Relaxed surfaces of AsI5Sr4 (P2/m)

Miller indices refer to the conventional cell with roughly a = 8.2 Å, b = 4.5 Å, c = 11.2 Å, beta = 104.0°. A slab's termination, or an adsorbate's site, needn't be the most stable one. Unless it was free, the lattice is the bulk crystal's, which may come from another functional.

A (001) slab (1 As, 5 I and 4 Sr atoms), relaxed in r2SCAN+rVV10:
10
Lattice="4.625 0 0 0 8.1525 0 0 0 23.1259" pbc="T T F"
I 2.312 6.838 7.663
I 0 2.862 8.081
Sr 0 5.75 9.611
Sr 2.312 1.181 9.783
As 0 0 11.563
I 2.312 4.076 11.563
Sr 2.312 6.971 13.343
Sr 0 2.402 13.515
I 0 5.291 15.045
I 2.312 1.314 15.463

A (001) slab (2 As, 10 I and 8 Sr atoms), relaxed in r2SCAN+rVV10 with the first 12 atoms held:
20
Lattice="4.625 0 0 0 8.1525 0 0 0 33.9014" pbc="T T F"
As 0 0 11.563
I 2.312 4.076 11.563
Sr 2.312 6.976 13.329
Sr 0 2.405 13.49
I 0 5.299 15.021
I 2.312 1.318 15.426
I 2.312 4.192 18.475
I 0 0.211 18.881
Sr 0 3.104 20.411
Sr 2.312 6.686 20.572
I 2.312 1.433 22.338
As 0 5.509 22.338
I 2.312 6.838 7.663
I 0 2.862 8.081
Sr 0 5.75 9.611
Sr 2.312 1.181 9.783
Sr 2.312 4.328 24.119
Sr 0 7.912 24.291
I 0 2.647 25.82
I 2.312 6.824 26.239
